Relaxed crystal structures

LiGdO2 (R-3m), relaxed in PBE:
{"group": "R-3m", "cell": {"a": 3.432, "c": 15.273}, "sites": [["Li", "3a", 0, 0, 0], ["Gd", "3b", 0, 0, 0.5], ["O", "6c", 0, 0, 0.2459]]}

GdScN2 (R-3m), relaxed in PBE:
{"group": "R-3m", "cell": {"a": 3.36, "c": 16.492}, "sites": [["Sc", "3a", 0, 0, 0], ["Gd", "3b", 0, 0, 0.5], ["N", "6c", 0, 0, 0.2559]]}

GdTiC2 (R-3m), relaxed in PBE:
{"group": "R-3m", "cell": {"a": 3.311, "c": 16.64}, "sites": [["Ti", "3a", 0, 0, 0], ["Gd", "3b", 0, 0, 0.5], ["C", "6c", 0, 0, 0.2635]]}

GdMgN2 (R-3m), relaxed in PBE:
{"group": "R-3m", "cell": {"a": 3.409, "c": 15.767}, "sites": [["Mg", "3a", 0, 0, 0], ["Gd", "3b", 0, 0, 0.5], ["N", "6c", 0, 0, 0.2515]]}
